Tetragonal Pb2CrO4 from first principles

This crystal was derived from Ba2MoO4 (I4/mmm; itself a constructed crystal) by replacing Mo by Cr, then replacing Ba by Pb.

How was it computed?
The geometry is from PBEsol (our DFT code, 420 eV cutoff) under symmetry constraints. Single-point runs followed with LDA+U (VASP; U = 3 eV on Cr d). Values from the hybrid HISS (our DFT code) follow a separate relaxation.

Computing times, on virtual CPUs of a shared Intel Xeon server
Method | k-points | One run
PBEsol (our DFT code) | 9×9×9 | 78 s on 1 CPU
LDA+U (VASP) | 9×9×9 | not given
MVS (VASP) | 9×9×9 | not given
r2SCAN (our DFT code) | 9×9×9 | 66 s on 1 CPU
HISS (our DFT code) | 7×7×7 | 2.1 min on 6 CPUs
PBEsol+DMFT (w2dynamics) | 12×12×12 | not given
One run is the wall time to compute the 7-atom cell from scratch, at fixed geometry with those k-points, plus any analysis of its bands, orbitals and charges, which differs between methods. DMFT's k-points and times are for primitive cells, which can have fewer atoms, and one run covers its bands and all the iterations of its loop.

A machine-learned potential finds that this structure, once disturbed, distorts and gains at least 42 meV per atom. HISS tends to make a metal's bands too wide and its moments too large, so a GGA is often nearer to measurement. HISS is a doubly range-separated hybrid on PBE, with exact exchange only at middle range. The density of states is a broadened average over interpolated bands, and can be 20% or more from the value at the Fermi level itself. Bulk Pb2CrO4 was computed with parallel spins. At its relaxed geometry under PBEsol, the lower of two antiparallel starts ends within 15 meV per magnetic atom, so the true order is left open.

Where are the atoms?
The crystal is tetragonal (I4/mmm). Its primitive cell in extended XYZ format, in Å:
7
Lattice="0 -3.7775 0 -3.7775 0 0 1.8887 -1.8887 -6.4317" pbc="T T T"
O 0 -1.889 0
O -1.889 0 0
O -1.889 -1.889 -4.482
O 0 -3.777 -1.95
Cr 0 0 0
Pb -1.889 -1.889 -1.906
Pb 0 -3.777 -4.526

What is known of its stability?
At 0 K, PBEsol finds it unstable against strain.

What does the calculation predict?
Method | Formation energy (eV/atom) | Spin moment per atom (μB) | Volume per atom (Å³) | Density of states at E_F (states/eV per atom)
PBEsol | −1.426 | 0.29 | 13.11 | 0.40
HISS | n/a | 0.29 | 13.10 | 0.12
LDA+U | n/a | 0.29 | n/a | 0.29

It has no band gap in PBEsol, and the states at the Fermi level are mainly Cr d and O p. It has none in HISS either. The hybrid HSE06 in our DFT code has no result, as its electronic state failed the program's own checks. The hybrid HSE06 in the program VASP has no result, as it failed a test of convergence. Dynamical mean-field theory (PBEsol+DMFT in w2dynamics; U = 5.7 eV and J = 0.7 eV on Cr d; a static U of 8 eV on O p) describes the paramagnet at 600 K. Such results depend on U and J, and some true Mott insulators stay metals. The paramagnet is a metal whose quasiparticles are damped, so its mass enhancement is rough. It has a mass enhancement of 3.5 and unscreened d moments of up to 1.8 μB.